Relaxed surfaces of Ga2RhScO6 (P21/m)

Miller indices refer to the conventional cell with roughly a = 12.6 Å, b = 3.1 Å, c = 5.9 Å, beta = 102.8°. A slab's termination, or an adsorbate's site, needn't be the most stable one. Unless it was free, the lattice is the bulk crystal's, which may come from another functional.

A (100) slab (4 Ga, 12 O, 2 Rh and 2 Sc atoms), relaxed in r2SCAN:
20
Lattice="3.143 0 0 0 5.8903 0 0 0 25.2344" pbc="T T F"
O 2.357 1.104 7.565
O 2.357 3.781 7.566
Sc 0.786 2.441 7.799
Ga 2.357 5.388 8.464
O 0.786 5.39 9.472
O 0.786 2.456 9.826
Ga 2.357 2.546 10.794
Rh 0.786 5.429 11.518
O 2.357 0.886 11.673
O 2.357 4.15 11.672
O 0.786 2.327 13.562
O 0.786 5.591 13.562
Rh 2.357 1.048 13.716
Ga 0.786 3.931 14.441
O 2.357 4.021 15.408
O 2.357 1.087 15.762
Ga 0.786 1.089 16.77
Sc 2.357 4.036 17.435
O 0.786 2.696 17.668
O 0.786 5.373 17.67

A (20-1) slab (12 Ga, 36 O, 6 Rh and 6 Sc atoms), relaxed in r2SCAN:
60
Lattice="3.143 0 0 0 15.3154 0 0 0 27.961" pbc="T T F"
O 2.357 10.809 7.493
O 0.786 2.875 7.56
Ga 0.786 10.032 8.007
Ga 2.357 2.132 8.111
O 2.357 5.536 8.198
O 0.786 13.24 8.219
O 0.786 8.255 8.268
O 2.357 0.355 8.411
Sc 0.786 4.572 8.932
Rh 2.357 12.248 8.985
Sc 2.357 7.29 9.164
Rh 0.786 14.83 9.381
O 0.786 11.052 9.736
O 2.357 3.316 9.808
O 0.786 6.276 10.31
O 2.357 13.821 10.343
O 2.357 8.893 10.608
O 0.786 1.124 10.674
Ga 2.357 1.967 11.079
Ga 0.786 9.726 11.053
Ga 0.786 6.27 12.152
Ga 2.357 13.747 12.202
O 0.786 14.56 12.746
O 0.786 4.561 12.85
O 2.357 7.053 12.756
O 2.357 1.978 12.93
O 0.786 9.643 12.935
O 2.357 12.034 12.892
Rh 2.357 8.717 13.949
Sc 0.786 0.923 14.002
Sc 2.357 3.86 13.959
Rh 0.786 11.381 14.012
O 0.786 2.805 15.031
O 2.357 10.455 15.026
O 2.357 0.222 15.111
O 0.786 8.064 15.069
O 2.357 5.538 15.215
O 0.786 13.045 15.205
Ga 0.786 6.351 15.759
Ga 2.357 13.828 15.809
Ga 0.786 2.815 16.882
Ga 2.357 10.372 16.908
O 2.357 3.658 17.287
O 0.786 11.205 17.353
O 0.786 6.278 17.618
O 2.357 13.823 17.651
O 0.786 1.467 18.153
O 2.357 9.047 18.225
Rh 2.357 5.268 18.58
Sc 0.786 12.808 18.797
Sc 2.357 0.211 19.029
Rh 0.786 7.85 18.976
O 0.786 4.428 19.55
O 2.357 6.858 19.742
O 2.357 11.844 19.693
Ga 0.786 2.651 19.85
O 0.786 14.563 19.763
Ga 2.357 10.066 19.954
O 2.357 1.907 20.401
O 0.786 9.289 20.468
